Relaxed crystal structures

NaY(TeO3)2 (P21/c), relaxed in r2SCAN:
{"group": "P2_1/n", "cell": {"a": 5.684, "b": 6.471, "c": 8.312, "beta": 89.47}, "sites": [["Te", "4e", 0.4853, -0.0009, 0.255], ["Y", "2a", 0, 0, 0], ["Na", "2d", 0, 0, 0.5], ["O", "4e", 0.8039, 0.0727, 0.2345], ["O", "4e", 0.3448, 0.1496, 0.0854], ["O", "4e", 0.3862, 0.1848, 0.4173]]}

RbY(TeO3)2 (P21/c), relaxed in r2SCAN:
{"group": "P2_1/n", "cell": {"a": 5.964, "b": 6.67, "c": 9.186, "beta": 89.5}, "sites": [["Te", "4e", 0.4913, 0.0188, 0.2421], ["Y", "2a", 0, 0, 0], ["Rb", "2d", 0, 0, 0.5], ["O", "4e", 0.7754, 0.1102, 0.1868], ["O", "4e", 0.3144, 0.1338, 0.0966], ["O", "4e", 0.4287, 0.2067, 0.3881]]}

CsY(TeO3)2 (P21/c), relaxed in r2SCAN:
{"group": "P2_1/n", "cell": {"a": 6.076, "b": 6.693, "c": 9.558, "beta": 89.79}, "sites": [["Te", "4e", 0.4972, 0.0225, 0.2405], ["Y", "2a", 0, 0, 0], ["Cs", "2d", 0, 0, 0.5], ["O", "4e", 0.7533, 0.1232, 0.1584], ["O", "4e", 0.2874, 0.1294, 0.1192], ["O", "4e", 0.4685, 0.2084, 0.3848]]}

TlY(TeO3)2 (P21/c), relaxed in r2SCAN:
{"group": "P2_1/n", "cell": {"a": 5.923, "b": 6.68, "c": 8.996, "beta": 89.4}, "sites": [["Te", "4e", 0.4903, 0.0128, 0.248], ["Y", "2a", 0, 0, 0], ["Tl", "2d", 0, 0, 0.5], ["O", "4e", 0.7811, 0.099, 0.1969], ["O", "4e", 0.3209, 0.1314, 0.0964], ["O", "4e", 0.4244, 0.2025, 0.3957]]}

KY(TeO3)2 (P21/c), relaxed in r2SCAN:
{"group": "P2_1/n", "cell": {"a": 5.872, "b": 6.617, "c": 8.869, "beta": 89.38}, "sites": [["Te", "4e", 0.4881, 0.0113, 0.247], ["Y", "2a", 0, 0, 0], ["K", "2d", 0, 0, 0.5], ["O", "4e", 0.7866, 0.0947, 0.2053], ["O", "4e", 0.3269, 0.1375, 0.091], ["O", "4e", 0.4122, 0.1991, 0.3979]]}
